Relaxed surfaces of Bi5Se5S2 (C2/m)

Miller indices refer to the conventional cell with roughly a = 13.8 Å, b = 4.3 Å, c = 12.4 Å, beta = 106.6°. A slab's termination, or an adsorbate's site, needn't be the most stable one. Unless it was free, the lattice is the bulk crystal's, which may come from another functional.

A (001) slab (5 Bi, 2 S and 5 Se atoms), relaxed in RPBE with the first 4 atoms held:
12
Lattice="4.3706 0 0 -2.1853 7.0298 0 0 0 24.9566" pbc="T T F"
Se 2.185 1.992 10.401
Bi 0 4.166 11.761
S 2.185 5.721 12.29
Se 2.185 1.887 14.329
S -0.001 1.267 7.176
Bi 2.183 2.763 7.781
Se 0 5.05 9.104
Bi 2.185 7.004 9.727
Bi 2.185 7.018 15.281
Se 0 5.141 15.945
Bi 2.185 3.08 16.765
Se 0 1.368 17.73

A (001) slab (5 Bi, 2 S and 5 Se atoms), relaxed in RPBE with the first 7 atoms held:
12
Lattice="4.3706 0 0 -2.1853 7.0298 0 0 0 24.9566" pbc="T T F"
S -0.001 1.267 5.926
Bi 2.183 2.763 6.531
Se 0 5.05 7.854
Bi 2.185 7.004 8.477
Se 2.185 1.992 9.151
Bi 0 4.166 10.511
S 2.185 5.721 11.04
Se 2.6 2.178 12.936
Bi 0.249 0.236 13.934
Se 0.422 5.536 14.913
Bi 2.444 3.36 15.392
Se 0.375 1.658 16.347

A (001) slab (5 Bi, 2 S and 5 Se atoms), relaxed in RPBE with the first 7 atoms held:
12
Lattice="4.3706 0 0 -2.1853 7.0298 0 0 0 24.9566" pbc="T T F"
Se 0 1.368 5.976
Bi 2.185 3.08 6.942
Se 0 5.141 7.762
Bi 2.185 7.018 8.426
Se 2.185 1.887 9.378
S 2.185 5.721 11.416
Bi 0 4.166 11.945
Se 2.188 1.93 13.212
Bi 2.188 6.994 13.963
Se 0.006 5.032 14.602
Bi 2.184 2.76 15.829
S 0.002 1.283 16.491

A (001) slab with O added as an adsorbate (10 Bi, 1 O, 4 S and 10 Se atoms), relaxed in RPBE with the first 14 atoms held:
25
Lattice="2.1853 7.0298 0 -8.7413 0 0 0 0 24.9566" pbc="T T F"
Se -4.371 1.368 5.976
Se 0 1.368 5.976
Bi -6.556 3.08 6.942
Bi -2.186 3.08 6.942
Se -4.371 5.141 7.762
Se 0 5.141 7.762
Bi -6.556 7.018 8.426
Bi -2.185 7.018 8.426
Se -6.556 1.887 9.378
Se -2.185 1.887 9.378
S -6.556 5.721 11.416
S -2.185 5.721 11.416
Bi -4.371 4.166 11.945
Bi 0 4.166 11.945
Se -6.412 1.972 13.264
Se -2.189 2.395 13.569
Bi -0.009 0.229 13.872
Se -4.735 5.112 14.515
Se 0.309 5.115 14.535
Bi -2.239 6.402 15.051
Bi -6.564 2.819 15.854
Bi -2.132 2.819 16.311
S 0.285 1.076 16.481
O -2.23 4.933 16.582
S -4.54 1.412 16.899

A (001) slab with O added as an adsorbate (10 Bi, 1 O, 4 S and 10 Se atoms), relaxed in RPBE with the first 14 atoms held:
25
Lattice="2.1853 7.0298 0 -8.7413 0 0 0 0 24.9566" pbc="T T F"
Se -4.371 1.368 5.976
Se 0 1.368 5.976
Bi -6.556 3.08 6.942
Bi -2.186 3.08 6.942
Se -4.371 5.141 7.762
Se 0 5.141 7.762
Bi -6.556 7.018 8.426
Bi -2.185 7.018 8.426
Se -6.556 1.887 9.378
Se -2.185 1.887 9.378
S -6.556 5.721 11.416
S -2.185 5.721 11.416
Bi -4.371 4.166 11.945
Bi 0 4.166 11.945
Se -6.736 2.169 13.189
Se -2.193 1.919 13.261
Bi -8.394 0.072 14.345
Bi -2.261 7.015 14.261
Se -4.422 4.756 14.553
Se -0.067 5.099 14.585
O -6.484 0.317 15.616
Bi -2.108 2.99 15.777
Bi -6.443 2.408 16.018
S -3.949 1.281 16.647
S -0.246 1.395 16.7

A (001) slab with CO added as an adsorbate (10 Bi, 1 C, 1 O, 4 S and 10 Se atoms), relaxed in RPBE with the first 14 atoms held:
26
Lattice="2.1853 7.0298 0 -8.7413 0 0 0 0 24.9566" pbc="T T F"
S -4.371 1.267 5.926
S -0.001 1.267 5.926
Bi -6.559 2.763 6.531
Bi -2.188 2.763 6.531
Se -4.371 5.05 7.854
Se 0 5.05 7.854
Bi -6.556 7.004 8.477
Bi -2.186 7.004 8.477
Se -6.556 1.992 9.151
Se -2.185 1.992 9.151
Bi -4.371 4.166 10.511
Bi 0 4.166 10.511
S -6.556 5.721 11.04
S -2.185 5.721 11.04
Se -6.143 2.193 12.911
Se -1.772 2.195 12.912
Bi -8.473 0.242 13.919
Bi -4.102 0.241 13.919
Se -3.959 5.57 14.913
Se 0.411 5.572 14.915
Bi -6.267 3.375 15.362
Bi -1.897 3.375 15.364
Se -3.993 1.682 16.322
Se 0.379 1.683 16.323
O -5.207 5.154 21.15
C -6.209 4.989 21.667

A (001) slab with CO added as an adsorbate (10 Bi, 1 C, 1 O, 4 S and 10 Se atoms), relaxed in RPBE with the first 14 atoms held:
26
Lattice="2.1853 7.0298 0 -8.7413 0 0 0 0 24.9566" pbc="T T F"
Se -4.371 1.368 5.976
Se 0 1.368 5.976
Bi -6.556 3.08 6.942
Bi -2.186 3.08 6.942
Se -4.371 5.141 7.762
Se 0 5.141 7.762
Bi -6.556 7.018 8.426
Bi -2.185 7.018 8.426
Se -6.556 1.887 9.378
Se -2.185 1.887 9.378
S -6.556 5.721 11.416
S -2.185 5.721 11.416
Bi -4.371 4.166 11.945
Bi 0 4.166 11.945
Se -6.572 1.942 13.193
Se -2.2 1.942 13.19
Bi -2.2 7.013 13.954
Bi 2.173 7.012 13.954
Se -4.382 5.045 14.599
Se -0.012 5.045 14.599
Bi -6.585 2.809 15.803
Bi -2.213 2.802 15.8
S -4.393 1.325 16.468
S -0.025 1.325 16.469
C -6.651 4.113 19.461
O -6.684 4.322 20.58

A (001) slab (10 Bi, 4 S and 10 Se atoms), relaxed in RPBE with the first 14 atoms held:
24
Lattice="2.1853 7.0298 0 -8.7413 0 0 0 0 24.9566" pbc="T T F"
Se -4.371 1.368 5.976
Se 0 1.368 5.976
Bi -6.556 3.08 6.942
Bi -2.186 3.08 6.942
Se -4.371 5.141 7.762
Se 0 5.141 7.762
Bi -6.556 7.018 8.426
Bi -2.185 7.018 8.426
Se -6.556 1.887 9.378
Se -2.185 1.887 9.378
S -6.556 5.721 11.416
S -2.185 5.721 11.416
Bi -4.371 4.166 11.945
Bi 0 4.166 11.945
Se -6.572 1.942 13.193
Se -2.2 1.942 13.19
Bi -2.2 7.013 13.954
Bi 2.173 7.012 13.954
Se -4.382 5.045 14.599
Se -0.012 5.045 14.599
Bi -6.585 2.809 15.803
Bi -2.213 2.802 15.8
S -4.393 1.325 16.468
S -0.025 1.325 16.469

A (001) slab with H added as an adsorbate (10 Bi, 1 H, 4 S and 10 Se atoms), relaxed in RPBE with the first 14 atoms held:
25
Lattice="2.1853 7.0298 0 -8.7413 0 0 0 0 24.9566" pbc="T T F"
Se -4.371 1.368 5.976
Se 0 1.368 5.976
Bi -6.556 3.08 6.942
Bi -2.186 3.08 6.942
Se -4.371 5.141 7.762
Se 0 5.141 7.762
Bi -6.556 7.018 8.426
Bi -2.185 7.018 8.426
Se -6.556 1.887 9.378
Se -2.185 1.887 9.378
S -6.556 5.721 11.416
S -2.185 5.721 11.416
Bi -4.371 4.166 11.945
Bi 0 4.166 11.945
Se -6.557 1.769 12.969
Se -2.178 1.966 13.195
Bi -8.62 0.09 13.939
Bi -4.458 0.083 13.983
Se -0.043 5.02 14.592
Se -4.353 5.07 14.612
Bi -2.107 2.845 15.797
Bi -6.539 2.923 16.229
S -4.351 1.341 16.521
S 0.024 1.321 16.528
H -6.545 3.277 18.061

A (001) slab with H added as an adsorbate (10 Bi, 1 H, 4 S and 10 Se atoms), relaxed in RPBE with the first 14 atoms held:
25
Lattice="2.1853 7.0298 0 -8.7413 0 0 0 0 24.9566" pbc="T T F"
Se -4.371 1.368 5.976
Se 0 1.368 5.976
Bi -6.556 3.08 6.942
Bi -2.186 3.08 6.942
Se -4.371 5.141 7.762
Se 0 5.141 7.762
Bi -6.556 7.018 8.426
Bi -2.185 7.018 8.426
Se -6.556 1.887 9.378
Se -2.185 1.887 9.378
S -6.556 5.721 11.416
S -2.185 5.721 11.416
Bi -4.371 4.166 11.945
Bi 0 4.166 11.945
Se -6.434 2.035 12.866
Se -2.17 1.869 13.376
Bi -2.241 6.972 13.873
Bi -0.014 0.216 14.632
Se -0.222 4.903 14.627
Se -4.38 5.016 14.646
Bi -6.88 2.641 15.489
Bi -2.677 2.922 15.845
S -4.701 1.299 16.433
H 0.082 6.836 17.032
S -1.052 0.662 17.095

A (001) slab with H added as an adsorbate (10 Bi, 1 H, 4 S and 10 Se atoms), relaxed in RPBE with the first 14 atoms held:
25
Lattice="2.1853 7.0298 0 -8.7413 0 0 0 0 24.9566" pbc="T T F"
Se -4.371 1.368 5.976
Se 0 1.368 5.976
Bi -6.556 3.08 6.942
Bi -2.186 3.08 6.942
Se -4.371 5.141 7.762
Se 0 5.141 7.762
Bi -6.556 7.018 8.426
Bi -2.185 7.018 8.426
Se -6.556 1.887 9.378
Se -2.185 1.887 9.378
S -6.556 5.721 11.416
S -2.185 5.721 11.416
Bi -4.371 4.166 11.945
Bi 0 4.166 11.945
Se -6.553 2.001 13.129
Se -2.184 1.985 13.525
Bi -4.406 0 13.959
Bi -6.513 6.986 13.991
Se -0.01 5.097 14.549
Se -4.357 5.072 14.562
Bi -6.567 2.877 15.777
Bi -2.19 2.102 16.314
H -2.195 0.286 16.447
S -4.811 1.149 16.545
S -8.306 1.132 16.555

A (001) slab (5 Bi, 2 S and 5 Se atoms), relaxed in r2SCAN+rVV10 with the first 3 atoms held:
12
Lattice="4.266 0 0 -2.133 6.7711 0 0 0 24.478" pbc="T T F"
Bi 0 3.774 11.779
S 2.133 5.446 12.159
Se 2.133 1.881 13.762
S 0 1.142 7.142
Bi 2.133 2.65 7.787
Se 0 4.698 9.08
Bi 2.133 6.614 9.629
Se 2.133 1.815 10.382
Bi 2.133 6.731 14.702
Se 0 4.841 15.168
Bi 2.133 2.928 16.266
Se 0 1.27 17.215

A (51-2) slab (25 Bi, 10 S and 25 Se atoms), relaxed in r2SCAN+rVV10 with the first 23 atoms held:
60
Lattice="12.2505 0 0 -3.6455 12.0954 0 0 0 26.8343" pbc="T T F"
Se 7.524 1.509 11.262
Se -2.219 9.533 11.605
Bi 3.826 10.712 11.746
Bi 0.072 7.341 11.761
S 1.245 4.878 11.975
Se 3.931 7.816 12.284
S 6.617 10.755 12.594
Bi 4.036 4.921 12.823
Bi 7.791 8.292 12.808
Se 10.081 6.1 12.964
Se 3.984 2.029 13.307
Bi -0.743 3.538 13.417
Se 6.781 5.047 13.527
Se 0.684 0.975 13.87
Bi 6.729 2.154 14.011
Bi -0.671 10.879 14.026
S 0.502 8.416 14.24
Se 3.188 11.354 14.55
S 9.52 2.197 14.859
Bi 3.294 8.459 15.089
Bi 7.048 11.829 15.073
Se 9.338 9.638 15.229
Se 3.241 5.566 15.572
Bi 2.298 0.298 7.512
S -0.858 9.874 7.57
Se 5.029 0.788 7.684
Bi 1.788 10.039 8.425
Se 8.042 11.194 8.373
Bi 9.311 8.794 8.86
Se 1.682 7.205 8.971
Se 4.629 10.086 9.09
Bi 0.322 4.251 9.538
Se -1.663 6.001 9.53
Bi 4.35 7.382 9.508
S 2.036 1.425 9.822
Se 5.094 4.32 10.012
S 7.244 7.362 10.406
Bi 4.807 1.477 10.476
Se 10.719 2.518 10.535
Bi 12.141 0.13 10.847
Bi 7.707 4.778 10.881
Se 1.067 10.596 10.992
Bi -1.385 6.899 15.675
Se 6.098 8.61 15.805
Se -0.09 4.433 15.962
Bi 1.851 2.066 16.184
S -0.298 11.901 16.52
Bi 5.864 5.864 16.586
Se 6.375 2.805 16.954
S 8.722 5.818 17.119
Bi 2.669 11.774 17.333
Bi 9.074 2.652 17.379
Se -0.167 0.9 17.531
Se 2.628 9.014 17.767
Bi -2.232 10.524 17.902
Se 5.295 12.047 17.937
Se -0.59 8.081 18.275
Bi 5.404 8.492 18.402
Bi 9.466 6.921 19.301
S 8.038 8.995 19.276

A (31-1) slab (20 Bi, 8 S and 20 Se atoms), relaxed in r2SCAN+rVV10 with the first 22 atoms held:
48
Lattice="9.3163 0 0 3.817 11.6406 0 0 0 25.8478" pbc="T T F"
Bi 9.129 2.41 10.749
Se 6.288 4.404 10.883
Se 6.365 0.906 11.159
Bi 3.53 5.364 11.156
Bi 3.456 0.358 11.376
Se 10.023 6.179 11.376
Bi 7.2 6.993 11.596
Se 4.364 11.451 11.594
Se 4.441 7.953 11.869
Bi 10.916 9.947 12.004
S 8.236 9.591 12.427
S 8.879 2.945 13.421
Bi 6.199 2.589 13.844
Se 3.358 4.583 13.979
Se 3.435 1.085 14.254
Bi 9.916 5.543 14.252
Bi 0.526 0.537 14.472
Se 7.093 6.358 14.472
Bi 4.27 7.173 14.692
Se 10.751 11.63 14.689
Se 10.827 8.132 14.964
Bi 7.986 10.126 15.099
S 5.46 2.591 7.48
Bi 2.929 2.636 7.943
Se 9.014 4.25 7.989
Se 9.072 0.917 8.1
Bi 6.396 5.094 8.233
Se 3.343 5.595 8.249
Bi 6.352 0.086 8.31
Se 7.133 11.433 8.56
Bi 10.002 6.706 8.668
Bi 4.479 10.119 8.891
Se 7.26 7.804 8.974
S 11.178 9.383 9.387
S 2.506 2.8 10.546
S 5.294 9.737 15.302
S 5.938 3.153 16.461
Se 9.856 4.732 16.874
Bi 3.32 2.417 16.957
Bi 7.114 5.83 17.18
Se 0.667 1.103 17.288
Bi 6.947 0.809 17.538
Se 4.456 6.941 17.599
Bi 10.72 7.442 17.615
Se 8.044 11.619 17.748
Se 8.102 8.286 17.859
Bi 4.871 9.9 17.905
S 11.655 9.945 18.368

A (101) slab (15 Bi, 6 S and 15 Se atoms), relaxed in r2SCAN+rVV10 with the first 12 atoms held:
36
Lattice="4.266 0 0 0 20.6564 0 0 0 25.2394" pbc="T T F"
Se 2.133 19.329 11.039
S 0 2.482 11.328
Se 0 6.331 12.008
Bi 2.133 8.333 12.23
Bi 0 0 12.62
Bi 2.133 3.65 12.582
Se 0 10.328 12.62
Bi 2.133 17.006 12.657
Bi 2.133 12.324 13.009
Se 0 14.325 13.231
S 0 18.175 13.912
Se 2.133 1.328 14.2
Se 0 13.396 7.367
S 2.133 17.499 7.424
Se 2.133 0.813 8.249
Bi 2.133 14.882 8.539
Bi 0 2.507 8.624
Bi 0 18.421 8.809
Se 2.133 4.8 9.115
Bi 0 6.669 9.296
Se 2.133 8.897 9.366
Bi 0 11.266 9.404
S 2.133 12.7 10.296
Se 0 16.235 10.478
Se 0 4.422 14.761
S 2.133 7.957 14.943
Bi 0 9.39 15.835
Se 2.133 11.759 15.873
Bi 0 13.988 15.944
Se 2.133 15.856 16.124
Bi 0 2.235 16.431
Bi 0 18.15 16.615
Bi 2.133 5.775 16.7
Se 2.133 19.843 16.99
S 2.133 3.157 17.815
Se 0 7.261 17.872

A (31-2) slab (20 Bi, 8 S and 20 Se atoms), relaxed in r2SCAN+rVV10 with the first 15 atoms held:
48
Lattice="9.3163 0 0 0.8869 12.2183 0 0 0 26.0604" pbc="T T F"
Se 3.435 3.347 11.456
Bi 0.526 2.872 11.806
Se 6.934 2.397 12.155
Bi 4.169 1.047 12.932
S 5.949 5.892 13.128
Se 9.744 7.619 13.253
Bi 6.986 8.616 13.274
Se 4.163 9.46 13.28
Bi 1.34 10.304 13.286
Se 7.897 11.302 13.307
S 1.489 0.809 13.432
Bi 3.269 5.655 13.628
Se 0.505 4.305 14.405
Bi 6.912 3.83 14.755
Se 4.003 3.355 15.104
S 7.973 11.459 7.25
S 2.481 4.249 7.515
Se 9.771 7.354 7.454
Bi 7.084 8.97 7.526
Se 4.313 9.728 7.522
Bi 3.546 6.765 7.617
Se 6.177 6.044 7.805
Bi 9.253 4.631 7.879
Se 6.18 2.58 8.449
Bi 3.34 1.963 8.823
Se 0.417 1.744 9.285
Bi 7.132 0.2 9.555
Se 7.251 9.147 10.214
Bi 4.209 9.652 10.214
Se 3.314 6.815 10.319
Bi 0.571 7.844 10.309
Bi 6.12 4.601 10.401
S 8.833 5.143 10.42
Se 1.525 10.534 10.446
S 5.223 12.196 10.465
Bi 1.302 1.387 16.015
Se 6.852 8.48 16.016
Bi 4.097 9.622 15.994
Bi 7.736 11.198 16.024
S 3.11 6.701 16.092
Se 5.046 12.198 16.145
S 7.791 1.661 16.324
Se 1.432 10.88 16.349
Bi 0.682 5.803 16.682
Se 6.97 5.267 17.428
Bi 4.197 4.276 17.726
Se 1.393 3.711 18.221
Bi 6.944 2.836 18.507

A (21-1) slab (30 Bi, 12 S and 30 Se atoms), relaxed in r2SCAN+rVV10 with the first 30 atoms held:
72
Lattice="12.8743 0 0 6.5456 14.6062 0 0 0 25.5066" pbc="T T F"
S 5.415 3.785 10.8
Bi 13.773 12.199 10.758
Se 6.14 12.844 10.895
Se 2.08 0.964 11.041
S 15.679 10.022 11.136
Bi 7.321 1.609 11.178
Se 15.819 14.178 11.466
Bi 6.238 6.213 11.76
Bi 2.827 3.717 11.861
Se 9.264 3.717 11.861
Bi 12.29 1.221 11.962
Se 9.255 7.862 12.255
Bi 11.207 5.825 12.543
S 9.395 12.018 12.585
Se 3.574 6.47 12.68
Se 6.059 9.196 12.826
S 13.113 3.648 12.921
Bi 11.301 9.841 12.964
Se 13.253 7.804 13.251
Bi 10.218 14.445 13.545
Bi 6.807 11.949 13.646
Se 13.244 11.949 13.646
Bi 16.27 9.453 13.747
Se 6.689 1.488 14.04
Bi 15.187 14.057 14.328
S 6.829 5.644 14.37
Se 1.008 0.096 14.466
Se 3.493 2.822 14.611
Bi 8.735 3.467 14.749
S 17.093 11.881 14.706
S 3.937 1.738 7.547
Se 7.617 13.593 7.507
Bi 12.722 14.517 7.807
Se 7.529 2.212 8.204
Se 14.717 12.565 8.206
Bi 4.908 3.988 8.263
Bi 1.323 1.569 8.411
Bi 17.865 13.157 8.456
Se 7.926 6.014 8.96
S 7.95 10.033 8.963
Bi 9.916 4.088 9.226
Se 2.273 4.601 9.23
Se 4.88 7.402 9.156
S 11.653 1.745 9.529
Bi 9.748 8.003 9.553
Se 11.892 5.976 9.777
Bi 5.372 10.26 9.793
Bi 9.113 12.166 9.85
Se 11.526 10.459 10.006
Bi 15.347 7.386 10.28
Se 11.831 14.289 10.373
Se 10.677 1.377 15.134
Bi 7.161 8.28 15.226
Se 10.982 5.207 15.501
Bi 13.395 3.5 15.656
Bi 4.261 5.406 15.714
Se 10.616 9.69 15.73
Bi 12.76 7.663 15.954
S 10.855 13.921 15.978
Se 7.361 11.065 16.277
Bi 12.592 11.578 16.281
Se 4.753 8.264 16.351
S 14.558 5.633 16.544
Se 14.582 9.652 16.547
Bi 4.643 2.509 17.05
Bi 8.311 14.097 17.096
Bi 17.6 11.678 17.243
Se 7.791 3.101 17.301
Se 14.979 13.454 17.302
Bi 9.786 1.149 17.7
Se 2.017 2.073 18
S 18.571 13.928 17.959

A (310) slab (20 Bi, 8 S and 20 Se atoms), relaxed in r2SCAN+rVV10 with the first 16 atoms held:
48
Lattice="9.3163 0 0 -2.5693 11.8721 0 0 0 26.4077" pbc="T T F"
S 4.78 8.64 11.039
Se -0.098 3.4 11.231
Bi 6.46 4.256 11.744
Se 3.637 4.985 12.169
Bi 0.813 5.714 12.594
Se 7.371 6.57 13.108
S 2.493 1.33 13.3
Bi -0.187 0.876 13.616
Se 3.796 11.19 13.619
Bi 0.887 10.604 13.687
Bi 4.53 8.46 13.758
Se -2.022 10.018 13.754
S 1.85 8.006 14.074
Se 6.288 2.766 14.266
Bi 3.53 3.621 14.779
Se 0.707 4.351 15.204
Se 2.715 0.538 7.544
Bi 6.571 11.501 7.548
S 8.427 2.339 7.55
Bi 0.686 9.761 7.635
Se 3.755 11.1 7.723
Bi 5.887 2.508 7.931
S -1.739 8.943 8.078
Se 2.684 3.855 8.384
Bi 0.037 4.633 8.784
Se 6.321 5.142 8.863
Bi 3.622 6.139 9.608
Se 0.933 7.078 10.122
Bi 2.692 1.301 10.253
S 5.401 1.881 10.405
Se 6.732 11.737 10.36
Bi 3.753 11.115 10.457
Se 0.945 10.457 10.681
Bi -1.857 9.066 10.813
Bi 7.209 5.068 15.775
S 8.977 0.765 16.243
Se 4.468 5.983 16.165
Bi 6.398 0.09 16.43
Se 0.873 10.641 16.619
Bi 1.481 7.875 16.726
Bi -1.97 9.929 16.704
Se 4.465 9.33 16.766
S -1.064 7.438 17.045
Se 3.515 2.322 17.319
Bi 0.55 3.237 17.766
Se 7.172 3.609 18.117
Bi 4.14 4.636 18.524
Se 1.592 5.531 18.932

A (201) slab (15 Bi, 6 S and 15 Se atoms), relaxed in r2SCAN+rVV10 with the first 15 atoms held:
36
Lattice="4.266 0 0 -2.133 15.5329 0 0 0 28.9825" pbc="T T F"
Bi 2.133 8.174 11.429
Se 2.133 0.9 11.621
Se 0 10.013 12.296
Se 0 3.593 12.971
Bi 2.133 11.852 13.163
Se 0 13.738 13.869
Bi 0 0.945 13.97
S 2.133 7.216 14.185
Bi 2.133 4.493 14.829
S 2.133 1.77 15.473
Bi 0 8.041 15.688
Se 2.133 10.781 15.789
Bi 0 12.666 16.495
Se 0 5.392 16.687
Se 2.133 14.505 17.362
Se 2.133 5.222 7.693
Se 0 14.229 8.027
Bi 0 6.949 8.143
S 0 2.562 8.821
Se 2.133 9.35 8.875
Bi 0 11.543 9.468
Bi 2.133 15.346 9.552
Bi 2.133 3.388 10.226
S 2.133 12.783 10.618
Se 0 6.282 10.767
Bi 2.133 0.793 18.061
Se 2.133 8.19 18.057
Se 0 2.677 19
Bi 2.133 5.618 19.031
S 0 11.589 19.246
Bi 0 8.837 20.131
Bi 2.133 12.249 20.615
S 0 6.151 20.666
Se 0 15.339 20.895
Bi 0 1.463 21.387
Se 2.133 9.785 21.852

A (51-3) slab (25 Bi, 10 S and 25 Se atoms), relaxed in r2SCAN+rVV10 with the first 24 atoms held:
60
Lattice="12.2505 0 0 0.0683 12.6326 0 0 0 25.1113" pbc="T T F"
Se 6.212 7.962 10.703
Bi 8.957 7.275 10.903
Se 1.476 1.029 11.239
S 11.748 6.495 11.24
Bi 12.179 3.796 11.374
Se 8.319 4.476 11.568
Bi 2.228 10.792 11.568
Bi 4.46 5.156 11.763
S 4.89 2.457 11.897
Se 2.913 7.923 11.898
Bi 7.682 1.677 12.234
Se 10.426 0.99 12.433
Se 6.955 11.559 12.872
Bi 9.7 10.872 13.072
Se 2.219 4.626 13.408
S 0.241 10.093 13.409
Bi 0.671 7.394 13.543
Bi 2.903 1.757 13.737
Se 9.062 8.074 13.737
Bi 5.203 8.753 13.932
S 5.633 6.054 14.066
Se 3.655 11.521 14.067
Bi 8.425 5.275 14.403
Se 11.169 4.588 14.602
Bi 0.121 3.048 6.995
Se 6.47 10.124 7.203
Se 1.627 0.912 7.438
Bi 3.586 10.533 7.651
S 3.564 7.945 7.798
Bi 6.196 7.291 8.059
Se 9.08 6.465 8.218
Se 5.408 4.597 8.719
Bi 8.043 3.959 8.816
Se 0.967 10.156 9.049
S 10.944 2.971 9.111
Se 7.874 0.794 9.255
Bi 3.329 1.853 9.402
Bi 1.502 7.492 9.484
Bi 10.575 0.336 9.593
Se 2.091 4.368 9.783
Bi 7.032 10.786 9.805
S 4.332 11.661 9.853
Se 9.773 10.033 10.325
Se 7.622 2.538 14.935
Se 2.955 8.153 15.44
Bi 10.323 1.85 15.499
S 0.858 0.881 15.629
Bi 6.675 11.975 15.648
Bi 3.483 5.162 15.92
Bi 1.809 10.777 15.922
Se 9.381 11.758 15.998
Se 4.418 2.448 16.157
S 6.327 9.461 16.181
Bi 9.136 8.553 16.458
Se 11.875 7.894 16.607
Se 8.239 6.047 17.064
Bi 11.328 5.282 17.186
S 1.545 4.493 17.523
Bi 2.347 1.513 17.648
Se 3.581 11.685 17.804

A (312) slab (25 Bi, 10 S and 25 Se atoms), relaxed in r2SCAN+rVV10 with the first 21 atoms held:
60
Lattice="9.3163 0 0 3.2909 14.4746 0 0 0 26.4965" pbc="T T F"
Bi 3.004 5.829 11.107
S 8.353 2.521 11.292
Bi 5.673 1.976 11.389
Se 9.497 6.313 11.799
Bi 4.004 10.65 12.209
S 10.64 10.105 12.305
Bi 6.674 6.797 12.49
Se 2.832 3.42 12.771
Se 6.768 12.066 12.859
Bi 9.677 12.626 13.043
Se 3.27 13.186 13.228
Se 3.915 7.358 13.315
Bi 9.39 3.981 13.596
S 5.423 0.673 13.782
Bi 2.743 0.128 13.878
Se 6.567 4.465 14.288
Bi 10.39 8.801 14.698
S 7.71 8.257 14.794
Bi 3.744 4.949 14.979
Se 9.218 1.571 15.261
Se 3.838 10.218 15.348
Se 10.77 10.74 7.404
Bi 4.105 10.946 7.41
S 6.995 13.636 7.398
Bi 6.265 0.055 7.524
Se 9.255 0.868 7.789
Se 8.737 7.169 7.814
Bi 2.655 1.792 8.151
Se 5.51 2.465 8.397
Bi 5.504 8.172 8.515
S 1.999 4.367 8.836
Bi 8.83 4.891 9.411
Bi 9.79 9.084 9.395
S 4.254 11.978 9.764
Bi 6.907 12.594 9.824
Se 3.177 8.403 9.934
Se 9.708 13.754 10.305
Bi 9.208 0.155 10.404
Se 5.693 5.191 10.42
Se 6.746 9.261 10.614
Se 2.83 0.65 10.762
Se 10.322 5.516 15.725
Bi 6.766 10.59 15.684
Se 9.636 11.327 15.797
Bi 6.376 1.978 16.279
S 5.873 13.253 16.305
Bi 7.158 6.408 16.833
Se 3.66 2.491 16.977
Bi 12.226 13.245 16.989
S 4.618 6.405 17.236
Bi 9.902 3.053 17.446
Se 10.499 8.151 17.731
Bi 3.918 8.988 17.791
Se 9.763 14.275 17.923
Se 6.872 9.29 18.141
Se 7.372 3.789 18.235
Bi 3.332 0.156 18.298
Bi 9.71 10.577 18.537
Se 0.65 0.555 18.911
S 2.883 11.478 18.901

A (31-2) slab (20 Bi, 8 S and 20 Se atoms), relaxed in r2SCAN+rVV10 with the first 15 atoms held:
48
Lattice="9.3163 0 0 0.8869 12.2183 0 0 0 26.5601" pbc="T T F"
Se 3.435 3.347 11.456
Bi 0.526 2.872 11.806
Se 6.934 2.397 12.155
Bi 4.169 1.047 12.932
S 5.949 5.892 13.128
Se 9.744 7.619 13.253
Bi 6.986 8.616 13.274
Se 4.163 9.46 13.28
Bi 1.34 10.304 13.286
Se 7.897 11.302 13.307
S 1.489 0.809 13.432
Bi 3.269 5.655 13.628
Se 0.505 4.305 14.405
Bi 6.912 3.83 14.755
Se 4.003 3.355 15.104
S 2.457 4.402 7.666
Bi 9.342 3.824 7.966
Se 6.127 2.785 8.344
Bi 3.406 2.256 8.848
Se 0.45 1.448 9.145
Bi 6.857 0.743 9.978
Se 6.881 8.058 10.223
S 8.863 5.042 10.274
Se 3.282 6.722 10.478
Bi 0.569 7.706 10.52
Se 1.459 10.42 10.525
S 5.232 12.171 10.487
Bi 6.085 5.353 10.564
Bi 4.202 9.291 10.554
S 7.906 1.588 16.131
Bi 1.329 2.227 16.068
Se 6.837 8.383 16.128
S 3.157 6.737 16.156
Bi 4.186 9.286 16.343
Se 1.102 9.831 16.349
Bi 7.76 11.109 16.265
Se 5.026 12.145 16.306
Bi 0.642 6.677 17.055
Se 6.973 4.969 17.303
Bi 4.166 4.694 17.84
Se 1.227 4.129 18.107
Bi 7.516 2.307 18.615
Se 1.314 0.639 18.966
Bi 1.359 10.282 18.989
Bi 4.929 12.13 19.008
Se 4.038 9.251 19.055
Se 7.951 11.661 19.091
S 4.97 2.481 19.201

A (511) slab (25 Bi, 10 S and 25 Se atoms), relaxed in r2SCAN+rVV10 with the first 24 atoms held:
60
Lattice="12.6328 0 0 1.7066 12.7607 0 0 0 25.5864" pbc="T T F"
Bi 9.226 2.471 10.99
Bi 10.684 7.289 11.327
Bi 0 0 11.392
S 11.923 2.706 11.391
Se 6.41 4.465 11.395
Se 0.853 6.38 11.392
Se 7.929 8.296 11.389
S 2.417 10.054 11.393
Bi 3.656 5.472 11.457
Bi 5.114 10.29 11.794
Se 2.866 0.289 12.109
Se 7.872 11.527 12.757
Bi 5.624 1.527 13.072
Bi 7.082 6.345 13.41
S 8.321 1.762 13.473
Se 2.809 3.521 13.477
Bi 12.687 4.527 13.539
Se 9.885 5.436 13.474
Se 4.328 7.351 13.472
S 11.448 9.11 13.475
Bi 10.738 11.816 13.474
Bi 1.512 9.345 13.876
Se 13.604 12.105 14.192
Se 4.271 10.583 14.839
Se 1.022 6.06 7.411
Bi 11.191 7.033 7.43
Se 0.719 0.558 8.721
Bi 13.077 3.491 9.079
Se 11.633 9.08 9.146
Bi 1.715 8.201 9.221
Se 10.076 5.365 9.252
S 2.97 3.535 9.403
S 6.044 10.895 9.359
Bi 3.439 0.859 9.465
Bi 7.036 6.524 9.53
Se 4.572 7.611 9.714
Bi 8.525 11.507 10.029
Se 6.402 1.405 10.072
Se 11.524 12.567 10.6
S 7.876 8.361 15.264
Bi 3.509 5.455 15.55
Se 13.346 6.36 15.641
S 4.919 1.058 15.731
Bi 2.288 1.322 15.689
Bi 7.125 11.092 15.748
Se 11.773 2.661 15.797
Bi 9.134 3.876 15.78
Se 6.381 4.85 15.833
Bi 10.551 8.5 16.015
Se 9.966 11.302 16.245
Se 13.39 9.505 16.875
Bi 13.142 12.191 16.958
Bi 6.863 7.212 17.403
Bi 3.796 9.96 17.436
Se 2.634 3.372 17.469
Bi 12.664 4.491 17.538
Se 9.873 5.858 17.496
S 4.239 7.289 17.515
S 2.903 12.715 17.783
Se 6.474 10.218 18.252
